Relaxed structures from a DFT study of an O vacancy holding one H in amorphous In-Zn oxide (In:Zn = 5:1)

They can include metastable forms and reference structures, such as a clean host or a free molecule. Learned potentials proposed many of the starting structures, and made any amorphous part.

A periodic cell (HIn60O101Zn12, charge -1), relaxed in HSE06:
174
Lattice="13.2524 0 0 0 13.2524 0 0 0 13.2524" pbc="T T T"
In 6.898 9.681 0.004
O 12.344 5.557 0.113
O 1.968 6.948 0.144
In 10.887 7.042 0.059
O 4.859 9.828 0.092
In 7.536 6.453 0.285
O 6.489 4.641 0.425
O 9.082 0.16 0.575
Zn 3.733 11.303 0.582
In 10.061 11.556 0.606
O 11.457 2.9 0.689
O 6.195 12.82 0.796
O 1.921 4.046 0.874
O 2.276 9.892 0.985
Zn 9.786 4.396 1.094
O 8.31 10.643 1.334
O 6.991 8.107 1.351
O 11.553 10.302 1.377
O 3.167 12.863 1.527
In 4.831 0.93 1.691
In 10.25 1.428 1.694
In 1.676 2.114 1.745
In 12.668 4.439 1.834
In 2.431 5.83 1.833
In 12.928 11.912 1.763
O 8.451 5.722 2.095
O 11.133 7.588 2.066
In 13.218 8.007 2.069
O 8.902 2.98 2.179
O 11.076 12.801 2.172
In 7.076 4.073 2.348
O 3.581 7.53 2.458
In 7.177 11.969 2.497
O 0.624 0.442 2.557
Zn 10.439 9.478 2.695
O 6.036 2.339 2.809
O 0.535 5.96 2.821
O 10.895 4.747 2.882
O 3.303 1.849 2.962
O 0.438 3.166 3.112
Zn 7.432 8.646 3.054
In 2.336 9.307 3.071
O 0.81 11.1 3.309
In 2.401 12.689 3.423
In 9.953 6.555 3.497
O 5.56 12.942 3.534
O 8.39 13.226 3.595
O 3.134 4.951 3.664
O 10.973 1.69 3.754
O 5.883 4.858 3.921
O 9.227 8.494 3.917
O 3.436 10.896 3.917
In 4.386 3.258 4.048
In 4.555 6.704 4.048
O 6.795 10.391 3.961
In 9.845 3.413 4.184
In 13.048 1.438 4.257
Zn 1.168 4.621 4.328
O 10.8 10.671 4.274
In 10.303 12.828 4.268
O 6.496 7.519 4.416
In 6.866 1.106 4.56
H 12.818 8.965 4.673
O 8.947 5.419 4.997
O 2.335 8.309 5.049
In 12.8 10.919 4.966
In 5.172 11.365 4.958
O 1.816 0.591 5.139
O 8.338 2.457 5.296
O 11.308 7.12 5.273
O 12.265 12.978 5.264
O 5.212 1.955 5.513
Zn 7.005 9.065 5.521
In 6.966 5.732 5.56
In 0.313 7.587 5.601
O 0.334 2.904 5.696
In 10.426 9.108 5.785
O 1.116 5.726 5.932
O 10.752 3.876 6.082
O 4.811 6.3 6.115
O 3.441 3.775 6.246
O 5.212 9.455 6.343
O 1.181 10.649 6.251
O 6.386 12.678 6.269
O 9.665 12.849 6.282
In 2.069 2.306 6.616
In 3.041 9.586 6.631
O 8.53 9.721 6.619
O 3.804 11.744 6.64
In 10.222 5.842 6.686
In 1.858 12.528 6.744
In 2.935 5.868 6.886
O 11.67 10.58 6.861
In 8.114 11.79 6.949
In 9.1 2.854 7.189
In 5.218 3.161 7.175
O 6.907 4.26 7.152
O 7.483 7.023 7.189
In 12.327 3.309 7.306
In 11.466 12.883 7.342
O 0.17 8.212 7.606
O 10.469 7.683 7.711
In 5.471 7.78 7.663
In 4.861 13.232 7.749
O 2.787 0.813 7.865
O 11.139 1.73 7.858
O 3.305 7.802 7.861
O 0.221 12.723 8.049
In 0.075 10.283 8.155
O 9.405 4.699 8.343
O 0.828 2.766 8.414
O 12.441 5.126 8.367
In 8.617 8.393 8.412
O 5.469 1.765 8.606
O 8.599 1.696 8.731
O 2.867 4.989 8.748
O 2.149 10.156 8.686
In 7.347 5.325 8.949
In 12.258 7.156 8.902
O 7.657 11.756 8.906
O 6.697 8.912 9.091
O 5.548 6.35 9.24
O 10.881 12.527 9.343
In 0.981 4.666 9.406
In 1.148 0.98 9.486
O 4.68 12.435 9.696
Zn 7.084 2.048 9.755
In 2.466 8.281 9.762
In 10.357 1.412 9.89
In 6.128 10.816 9.922
O 8.635 6.659 9.96
O 9.492 9.503 10.006
O 0.901 6.814 10.062
O 12.601 10.137 10.093
Zn 4.049 5.553 10.188
O 4.464 9.691 10.248
In 9.215 11.616 10.323
In 2.929 11.151 10.448
O 7.063 3.905 10.483
In 10.016 5.18 10.565
Zn 5.53 7.939 10.593
O 1.244 12.472 10.582
O 2.672 1.779 10.695
O 12.45 1.091 10.761
O 11.398 6.847 10.774
O 10.812 3.314 10.857
In 12.423 12.152 10.895
O 8.987 0.305 11.067
O 3.734 7.278 11.153
Zn 8.554 8.146 11.179
In 4.346 0.719 11.261
In 11.233 9.229 11.336
O 0.697 4.196 11.407
O 6.311 1.396 11.462
O 2.026 9.482 11.502
O 4.074 4.335 11.59
O 7.338 11.152 11.687
O 10.726 11.282 11.893
O 6.853 7.867 12.012
In 12.471 2.748 12.086
In 5.815 3.446 12.145
In 0.448 6.467 12.073
O 3.395 12.346 12.151
In 2.515 3.198 12.266
Zn 1.611 13.14 12.531
In 7.518 13.245 12.491
O 9.418 5.556 12.749
O 12.703 8.341 12.729
O 9.71 8.572 12.661
In 3.34 8.476 12.919
Zn 0.734 9.902 12.915
O 1.02 1.703 13.031
O 0.178 11.827 12.995
O 4.307 2.042 13.126

A periodic cell (HIn60O101Zn12, charge +1), relaxed in r2SCAN:
174
Lattice="13.2524 0 0 0 13.2524 0 0 0 13.2524" pbc="T T T"
O 4.278 2.274 0.122
O 1.739 6.835 0.112
In 10.731 6.974 0.091
In 6.679 9.669 0.057
O 12.281 5.582 0.176
In 7.445 6.471 0.317
O 4.588 9.868 0.312
Zn 4.224 11.731 0.37
O 6.384 4.692 0.53
In 9.985 11.445 0.635
O 11.383 2.848 0.716
O 1.764 4.014 0.849
O 5.981 12.709 0.773
O 8.781 13.249 0.776
Zn 9.779 4.331 1.085
O 1.487 9.275 1.239
O 11.615 10.258 1.326
O 8.199 10.54 1.335
O 3.023 12.957 1.329
O 6.753 8.076 1.418
In 0.06 7.735 1.498
In 4.814 1.031 1.745
In 10.109 1.353 1.722
In 1.681 2.085 1.739
In 12.674 4.408 1.845
In 2.495 5.725 1.755
In 12.933 11.89 1.773
O 8.48 5.755 2.06
O 11.259 7.566 2.059
O 11.025 12.747 2.114
O 8.845 2.972 2.199
O 3.561 7.545 2.259
In 7.058 4.109 2.416
In 7.261 12.069 2.449
O 0.574 0.447 2.568
O 0.584 6.072 2.712
Zn 10.611 9.398 2.689
O 10.895 4.721 2.897
O 5.999 2.38 2.972
Zn 7.492 8.73 2.992
In 2.542 9.449 3.011
O 3.254 1.767 3.089
O 0.492 3.206 3.143
O 0.9 11.064 3.312
In 2.417 12.795 3.365
In 9.937 6.54 3.478
O 5.604 13.022 3.498
O 8.434 0.044 3.627
O 3.171 4.973 3.605
O 3.599 11.058 3.64
O 10.959 1.665 3.764
O 9.256 8.518 3.824
O 5.845 4.877 3.961
In 4.616 6.774 3.952
O 6.869 10.443 3.959
In 4.358 3.246 4.18
In 9.824 3.398 4.211
O 10.883 10.629 4.245
In 13.028 1.472 4.28
Zn 1.207 4.679 4.327
In 10.343 12.794 4.276
O 6.538 7.544 4.412
In 6.855 1.118 4.663
O 3.006 8.389 4.869
In 5.232 11.397 4.883
O 8.874 5.379 4.957
H 2.345 7.676 4.988
In 12.87 10.824 4.969
O 1.744 0.622 5.145
O 8.287 2.486 5.348
O 11.146 7.1 5.272
O 12.313 12.922 5.266
In 13.208 7.72 5.472
Zn 7.008 9.088 5.482
In 6.912 5.684 5.608
O 1.323 6.117 5.641
O 0.309 3.039 5.679
O 5.135 1.851 5.819
In 10.372 9.132 5.764
O 3.361 3.81 6.145
O 10.68 3.881 6.128
O 4.825 6.327 6.118
O 6.459 12.688 6.205
O 1.279 10.549 6.251
O 9.681 12.836 6.283
O 5.305 9.537 6.448
O 3.799 11.799 6.461
In 2.02 2.29 6.577
O 8.515 9.685 6.629
In 10.04 5.832 6.723
In 1.822 12.513 6.716
In 3.177 9.685 6.81
In 2.938 5.916 6.907
O 11.688 10.558 6.866
In 8.137 11.764 6.962
In 9.078 2.777 7.243
O 7.569 6.923 7.238
In 12.274 3.291 7.318
O 6.781 4.229 7.254
In 4.994 3.284 7.419
In 11.47 12.83 7.357
In 4.872 0.137 7.484
O 0.149 8.2 7.57
In 5.524 7.76 7.658
O 2.776 0.803 7.84
O 10.489 7.636 7.754
O 11.091 1.689 7.866
O 3.326 7.82 7.9
O 0.223 12.631 8.08
In 0.074 10.239 8.195
O 12.6 5.093 8.303
O 0.797 2.689 8.376
O 9.365 4.633 8.422
In 8.647 8.367 8.444
O 3.045 4.813 8.678
O 2.161 10.159 8.745
O 8.534 1.614 8.791
O 5.339 1.8 8.818
In 12.297 7.077 8.866
O 7.704 11.766 8.926
In 7.325 5.324 9.015
O 6.715 8.887 9.105
O 5.523 6.378 9.286
In 1.105 4.547 9.375
O 4.67 12.371 9.376
O 10.88 12.49 9.38
In 1.099 0.937 9.496
In 2.491 8.295 9.845
In 6.11 10.817 9.814
In 10.337 1.365 9.924
Zn 7.11 2.133 9.854
O 1.002 6.737 9.98
O 8.634 6.677 10.017
O 9.476 9.497 10.044
Zn 4.046 5.568 10.228
O 12.663 10.1 10.193
O 4.462 9.679 10.281
In 9.209 11.611 10.377
In 2.967 11.185 10.463
In 4.386 0.833 10.65
O 2.634 1.893 10.591
O 7.054 3.943 10.606
In 9.962 5.12 10.606
Zn 5.486 7.951 10.62
O 1.284 12.472 10.646
O 12.439 1.056 10.752
O 11.48 6.716 10.788
O 10.794 3.258 10.885
In 12.444 12.145 10.962
O 9.002 0.281 11.209
Zn 8.46 8.186 11.209
O 3.712 7.266 11.264
In 11.189 9.183 11.329
O 0.649 4.154 11.376
O 6.226 1.411 11.498
O 4.023 4.341 11.6
O 2.069 9.536 11.618
O 7.19 11.12 11.702
In 0.281 6.303 11.906
O 10.721 11.249 11.939
O 3.622 12.552 11.948
In 12.45 2.675 12.122
O 6.775 7.898 12.053
In 2.504 3.15 12.286
In 5.748 3.449 12.263
In 7.38 13.187 12.473
Zn 1.795 13.115 12.637
O 9.333 5.484 12.739
O 12.662 8.277 12.696
O 9.658 8.563 12.684
Zn 0.564 9.948 12.739
O 1.021 1.661 13.012
O 0.247 11.848 13.011
In 3.189 8.389 13.065

A periodic cell (HIn60O101Zn12, charge +1), relaxed in HSE06:
174
Lattice="13.2524 0 0 0 13.2524 0 0 0 13.2524" pbc="T T T"
In 6.695 9.669 0.04
O 4.316 2.262 0.093
O 1.76 6.839 0.115
In 10.757 6.99 0.055
O 12.337 5.649 0.24
In 7.457 6.472 0.322
O 4.602 9.85 0.294
Zn 4.253 11.727 0.361
O 6.426 4.678 0.504
In 9.978 11.524 0.626
O 8.84 0.085 0.717
O 11.415 2.877 0.715
O 6.004 12.729 0.777
O 1.851 4.012 0.852
Zn 9.757 4.366 1.116
O 1.47 9.236 1.278
O 11.571 10.319 1.297
O 8.187 10.616 1.286
O 3.053 12.947 1.335
O 6.807 8.095 1.395
In 0.059 7.683 1.484
In 4.812 1.036 1.728
In 10.139 1.398 1.718
In 1.675 2.112 1.749
In 2.506 5.728 1.766
In 12.915 11.908 1.774
In 12.649 4.415 1.873
O 11.258 7.576 2.04
O 8.459 5.759 2.082
O 11.032 12.794 2.121
O 8.855 2.987 2.223
O 3.558 7.522 2.311
In 7.05 4.109 2.406
In 7.229 12.044 2.468
O 0.582 0.463 2.561
O 0.599 6.052 2.712
Zn 10.616 9.407 2.66
O 6.006 2.377 2.945
O 10.883 4.744 2.913
Zn 7.458 8.701 3.02
In 2.512 9.439 3.043
O 3.26 1.78 3.063
O 0.482 3.216 3.142
O 0.876 11.082 3.303
In 2.406 12.795 3.343
In 9.931 6.56 3.482
O 5.602 13.016 3.497
O 8.424 0.002 3.628
O 3.178 4.954 3.618
O 3.566 11.056 3.651
O 10.965 1.685 3.768
O 9.252 8.53 3.798
O 5.853 4.868 3.966
In 4.596 6.753 3.985
O 6.82 10.429 3.96
In 4.367 3.236 4.162
In 9.824 3.409 4.224
O 10.892 10.641 4.225
In 13.034 1.466 4.277
Zn 1.219 4.709 4.322
In 10.347 12.805 4.267
O 6.51 7.542 4.423
In 6.871 1.115 4.633
O 2.981 8.403 4.893
In 5.203 11.409 4.876
O 8.876 5.392 4.97
H 2.326 7.691 5.024
In 12.871 10.819 4.969
O 1.758 0.612 5.133
O 11.116 7.139 5.29
O 12.309 12.925 5.255
O 8.315 2.459 5.355
In 13.197 7.736 5.51
Zn 6.97 9.094 5.507
In 6.912 5.703 5.606
O 5.164 1.855 5.735
O 0.318 3.003 5.686
O 1.323 6.126 5.667
In 10.358 9.163 5.723
O 10.695 3.895 6.128
O 4.81 6.326 6.123
O 3.391 3.78 6.193
O 6.442 12.676 6.21
O 1.274 10.552 6.265
O 9.692 12.795 6.273
O 5.287 9.52 6.485
O 3.791 11.78 6.468
In 2.027 2.284 6.588
O 8.521 9.687 6.619
In 10.039 5.832 6.725
In 1.815 12.511 6.697
In 3.166 9.675 6.83
In 2.938 5.902 6.923
O 11.691 10.556 6.852
In 8.13 11.766 6.949
In 9.107 2.783 7.239
O 6.787 4.254 7.24
O 7.54 6.944 7.236
In 5.076 3.21 7.341
In 12.287 3.285 7.309
In 11.475 12.832 7.348
In 4.865 0.078 7.509
O 0.104 8.194 7.61
In 5.512 7.75 7.682
O 2.779 0.786 7.82
O 10.472 7.586 7.8
O 11.102 1.693 7.856
O 3.32 7.818 7.91
O 0.226 12.642 8.062
In 0.06 10.23 8.194
O 12.582 5.076 8.315
O 0.803 2.683 8.384
O 9.354 4.628 8.41
In 8.645 8.365 8.437
O 2.956 4.881 8.71
O 8.554 1.627 8.774
O 5.35 1.759 8.77
O 2.14 10.138 8.76
In 12.27 7.054 8.898
O 7.699 11.728 8.905
In 7.32 5.316 9.015
O 6.725 8.875 9.121
O 5.526 6.368 9.294
In 1.06 4.548 9.392
O 4.674 12.353 9.395
O 10.884 12.508 9.368
In 1.113 0.93 9.488
Zn 7.116 2.101 9.842
In 2.474 8.283 9.846
In 6.115 10.798 9.825
In 10.338 1.364 9.916
O 8.634 6.643 10.021
O 0.972 6.755 10.005
O 9.483 9.502 10.036
Zn 4.027 5.567 10.223
O 12.635 10.132 10.187
O 4.459 9.678 10.273
In 9.212 11.618 10.341
In 2.957 11.167 10.468
O 2.646 1.854 10.607
O 7.054 3.919 10.584
In 9.96 5.099 10.608
Zn 5.484 7.942 10.631
O 1.282 12.469 10.636
In 4.393 0.806 10.662
O 12.445 1.057 10.757
O 11.487 6.64 10.818
O 10.784 3.24 10.899
In 12.448 12.16 10.954
O 8.966 0.274 11.153
Zn 8.471 8.168 11.189
O 3.7 7.273 11.261
O 0.647 4.151 11.394
In 11.18 9.254 11.357
O 6.225 1.389 11.482
O 4.04 4.316 11.577
O 2.062 9.534 11.627
O 7.174 11.127 11.698
In 0.293 6.303 11.918
O 10.709 11.299 11.929
O 3.613 12.529 11.944
In 12.46 2.668 12.117
O 6.791 7.892 12.055
In 5.763 3.446 12.241
In 2.535 3.137 12.287
In 7.395 13.188 12.471
Zn 1.797 13.121 12.637
O 12.655 8.291 12.686
O 9.671 8.559 12.656
O 9.352 5.502 12.761
Zn 0.571 9.949 12.777
O 1.037 1.678 13.023
In 3.185 8.398 13.047
O 0.252 11.854 13.023

A periodic cell (HIn60O101Zn12, charge +1), relaxed in r2SCAN:
174
Lattice="13.2524 0 0 0 13.2524 0 0 0 13.2524" pbc="T T T"
O 2.098 6.885 0.005
O 4.268 2.298 0.143
O 12.213 5.47 0.123
In 10.752 6.961 0.099
In 7.42 6.471 0.354
Zn 4.191 11.673 0.419
O 6.387 4.672 0.518
O 4.327 9.752 0.739
In 10.074 11.421 0.66
O 11.306 2.824 0.764
O 6.001 12.553 0.78
O 8.749 13.183 0.838
O 1.661 4.147 0.935
Zn 9.782 4.314 1.1
O 6.889 8.278 1.26
O 3.066 12.911 1.408
O 1.452 9.453 1.609
O 11.783 10.236 1.603
In 4.819 0.985 1.736
In 10.051 1.342 1.771
In 1.649 2.203 1.822
In 2.418 5.885 1.827
In 12.92 8.361 1.842
O 8.666 10.465 1.786
In 12.926 12.079 1.759
In 12.686 4.588 1.932
O 8.354 5.774 2.142
O 3.972 7.242 2.143
O 10.928 7.667 2.082
O 11.014 12.76 2.115
O 8.826 2.984 2.243
In 7.007 4.085 2.419
In 7.341 11.981 2.46
O 0.63 0.512 2.632
In 3.304 9.199 2.644
O 0.457 6.446 2.674
Zn 10.174 9.536 2.771
H 1.119 10.439 2.793
O 5.991 2.322 2.943
O 10.851 4.77 2.898
Zn 7.387 8.651 2.996
O 3.236 1.754 3.106
O 0.373 3.247 3.2
O 0.806 11.224 3.351
In 2.497 12.806 3.444
In 9.835 6.559 3.539
O 5.628 12.97 3.483
O 8.454 0.023 3.647
O 3.039 4.888 3.665
O 10.951 1.621 3.808
O 3.519 10.951 3.774
O 6.822 10.376 3.9
O 5.821 4.771 4.03
In 4.529 6.654 4.091
O 9.075 8.455 4.114
In 4.345 3.196 4.194
In 9.838 3.382 4.223
In 13.009 1.404 4.343
In 10.327 12.747 4.345
O 6.496 7.449 4.399
O 10.818 10.577 4.353
Zn 1.247 4.398 4.519
In 6.875 1.081 4.648
O 3.016 8.203 4.571
In 0.19 7.49 4.8
In 5.276 11.364 4.884
O 8.927 5.339 5.047
In 12.826 10.717 5.029
O 1.783 0.514 5.241
O 11.265 7.074 5.235
O 12.303 12.847 5.289
O 8.31 2.446 5.353
Zn 7.138 8.999 5.455
In 6.952 5.659 5.612
O 5.152 1.783 5.778
O 0.366 2.888 5.75
O 1.077 5.859 5.753
In 10.416 9.029 5.879
O 10.738 3.809 6.134
O 3.37 3.714 6.211
O 4.825 6.145 6.187
In 3.17 9.508 6.249
O 6.501 12.645 6.234
O 5.341 9.455 6.289
O 1.275 10.479 6.251
O 9.691 12.803 6.36
O 3.858 11.738 6.46
In 2.074 2.173 6.69
In 10.239 5.787 6.721
O 8.533 9.674 6.727
In 2.841 5.893 6.817
In 1.907 12.386 6.826
O 11.735 10.481 6.936
In 8.154 11.73 7.056
O 6.896 4.144 7.235
O 7.493 6.967 7.242
In 9.053 2.807 7.256
In 5.108 3.198 7.343
In 12.304 3.244 7.361
In 11.491 12.804 7.404
In 4.912 0.013 7.54
In 5.444 7.731 7.567
O 3.259 7.858 7.654
O 10.479 7.64 7.75
O 11.13 1.652 7.917
O 2.815 0.701 7.961
O 0.405 8.246 8.063
O 0.247 12.599 8.121
In 0.132 10.305 8.281
O 0.812 2.68 8.447
O 9.391 4.67 8.421
O 12.446 5.076 8.372
In 8.576 8.348 8.486
O 2.825 4.937 8.658
O 8.569 1.637 8.825
O 5.363 1.721 8.802
O 2.295 10.26 8.792
In 12.244 7.087 8.942
In 7.333 5.3 8.986
O 7.715 11.786 9.028
O 6.525 8.935 9.084
O 5.503 6.278 9.166
O 10.922 12.489 9.441
In 0.973 4.567 9.467
In 2.112 8.224 9.461
O 4.704 12.258 9.47
In 1.108 0.949 9.583
Zn 7.12 2.096 9.88
In 10.367 1.38 9.964
O 8.573 6.694 10.023
In 6.177 10.816 9.987
Zn 3.965 5.547 10.113
O 9.433 9.482 10.07
O 0.856 6.634 10.173
O 12.668 10.145 10.261
In 9.272 11.603 10.439
Zn 5.545 7.844 10.47
In 2.99 11.137 10.549
O 7.008 3.921 10.578
In 9.953 5.157 10.624
In 4.388 0.797 10.678
O 2.665 1.888 10.678
O 3.637 7.425 10.734
O 1.317 12.492 10.713
O 12.451 1.078 10.849
O 11.347 6.86 10.847
O 10.792 3.298 10.905
In 12.487 12.154 11.037
O 9.046 0.287 11.262
Zn 8.491 8.154 11.306
In 11.235 9.142 11.339
O 4.88 9.836 11.332
O 6.221 1.388 11.527
O 0.653 4.123 11.477
O 3.983 4.446 11.614
O 2.005 9.538 11.566
O 7.383 11.103 11.835
O 6.726 7.746 11.995
O 10.788 11.229 12.006
O 3.629 12.535 12.02
In 12.412 2.731 12.212
In 5.704 3.486 12.237
In 0.418 6.345 12.168
In 2.494 3.21 12.347
In 7.409 13.197 12.513
In 3.38 8.381 12.602
O 9.714 8.593 12.704
Zn 1.825 13.18 12.673
O 9.303 5.499 12.787
O 12.719 8.282 12.882
Zn 0.716 9.936 12.917
O 1.055 1.7 13.109
In 6.368 9.632 13.058
O 0.306 11.854 13.062

A periodic cell (HIn60O101Zn12, charge +1), relaxed in HSE06:
174
Lattice="13.2524 0 0 0 13.2524 0 0 0 13.2524" pbc="T T T"
O 2.139 6.901 0.016
O 4.297 2.273 0.086
O 12.247 5.476 0.125
In 10.785 6.965 0.083
In 7.447 6.462 0.352
Zn 4.213 11.672 0.436
O 6.436 4.652 0.481
O 11.296 2.822 0.74
In 10.081 11.453 0.666
O 4.336 9.743 0.755
O 6.019 12.579 0.789
O 8.78 13.217 0.82
O 1.721 4.154 0.934
Zn 9.792 4.312 1.101
O 6.931 8.272 1.25
O 3.083 12.927 1.404
O 11.78 10.244 1.607
In 4.821 1.002 1.714
O 1.432 9.46 1.655
In 10.073 1.358 1.768
In 1.634 2.23 1.825
In 2.435 5.89 1.835
O 8.676 10.505 1.787
In 12.917 12.084 1.783
In 12.914 8.364 1.861
In 12.686 4.634 1.953
O 8.364 5.765 2.134
O 10.943 7.647 2.071
O 11.02 12.776 2.121
O 3.964 7.246 2.169
O 8.842 2.986 2.265
In 7.019 4.088 2.396
In 7.34 11.983 2.47
O 0.63 0.527 2.634
In 3.3 9.215 2.647
O 0.472 6.448 2.662
Zn 10.177 9.552 2.769
H 1.099 10.451 2.825
O 6.001 2.335 2.888
O 10.855 4.775 2.906
Zn 7.377 8.653 3.004
O 3.242 1.784 3.069
O 0.361 3.27 3.189
O 0.79 11.24 3.369
In 2.494 12.832 3.42
In 9.831 6.563 3.532
O 5.653 12.983 3.479
O 8.459 0 3.665
O 3.051 4.886 3.679
O 3.527 10.999 3.735
O 10.959 1.625 3.812
O 6.793 10.382 3.903
O 5.838 4.785 4.003
In 4.54 6.679 4.096
O 9.088 8.459 4.088
In 4.364 3.215 4.158
In 9.847 3.385 4.228
In 13.009 1.407 4.343
O 6.5 7.459 4.408
O 10.828 10.585 4.365
In 10.331 12.751 4.36
Zn 1.256 4.407 4.514
In 6.893 1.103 4.608
O 3.08 8.256 4.562
In 0.155 7.496 4.83
In 5.259 11.396 4.871
O 8.918 5.342 5.039
In 12.825 10.714 5.048
O 1.795 0.53 5.223
O 11.237 7.078 5.242
O 12.302 12.856 5.298
O 8.343 2.426 5.362
Zn 7.103 9.022 5.467
O 5.188 1.84 5.648
In 6.944 5.667 5.603
O 1.099 5.877 5.741
O 0.374 2.878 5.75
In 10.402 9.037 5.873
O 10.745 3.824 6.136
O 4.818 6.16 6.169
O 3.396 3.694 6.274
In 3.176 9.504 6.255
O 5.336 9.461 6.327
O 1.28 10.475 6.265
O 6.462 12.64 6.266
O 9.698 12.753 6.373
O 3.832 11.716 6.459
In 2.077 2.178 6.702
In 10.207 5.793 6.71
O 8.529 9.678 6.725
In 2.855 5.868 6.814
In 1.879 12.397 6.781
O 11.748 10.467 6.937
In 8.13 11.731 7.06
O 6.884 4.154 7.219
O 7.474 6.969 7.239
In 9.075 2.816 7.255
In 5.171 3.103 7.285
In 12.311 3.245 7.355
In 11.491 12.802 7.413
In 5.434 7.723 7.572
O 3.252 7.853 7.635
In 4.886 13.155 7.613
O 10.457 7.63 7.745
O 2.803 0.677 7.936
O 11.147 1.654 7.913
O 0.376 8.237 8.087
O 0.249 12.59 8.108
In 0.131 10.297 8.293
O 9.377 4.674 8.4
O 12.437 5.067 8.38
O 0.815 2.678 8.453
In 8.563 8.342 8.479
O 2.741 5.028 8.682
O 5.367 1.647 8.756
O 8.592 1.661 8.819
O 2.267 10.213 8.841
In 12.218 7.078 8.942
In 7.316 5.285 8.974
O 7.694 11.756 9.03
O 6.521 8.921 9.095
O 5.496 6.275 9.163
In 2.102 8.171 9.43
O 10.917 12.499 9.442
In 0.932 4.576 9.485
O 4.686 12.207 9.526
In 1.112 0.944 9.578
Zn 7.11 2.055 9.86
In 10.368 1.384 9.961
O 8.557 6.667 10.006
In 6.18 10.781 10.021
Zn 3.95 5.548 10.107
O 9.421 9.482 10.061
O 0.814 6.644 10.209
O 12.638 10.169 10.262
In 9.269 11.602 10.422
O 6.967 3.889 10.536
Zn 5.553 7.817 10.483
In 9.953 5.163 10.613
In 2.935 11.129 10.566
In 4.388 0.76 10.735
O 2.677 1.848 10.682
O 3.62 7.437 10.726
O 1.289 12.501 10.717
O 11.303 6.88 10.82
O 12.441 1.083 10.856
O 10.789 3.309 10.894
In 12.469 12.165 11.046
O 9.029 0.276 11.232
Zn 8.511 8.126 11.291
In 11.226 9.155 11.335
O 4.904 9.788 11.371
O 6.228 1.351 11.511
O 0.662 4.109 11.483
O 3.98 4.423 11.592
O 2.001 9.571 11.629
O 7.367 11.096 11.852
O 6.75 7.719 12
O 10.771 11.241 12.011
O 3.603 12.499 12.031
In 12.407 2.74 12.204
In 5.706 3.487 12.209
In 0.465 6.358 12.204
In 2.505 3.196 12.34
In 7.427 13.188 12.517
In 3.39 8.405 12.587
O 9.734 8.576 12.687
Zn 1.812 13.181 12.695
O 9.331 5.513 12.786
O 12.719 8.274 12.898
Zn 0.706 9.949 12.968
O 1.064 1.719 13.118
In 6.375 9.596 13.054
O 0.284 11.872 13.087
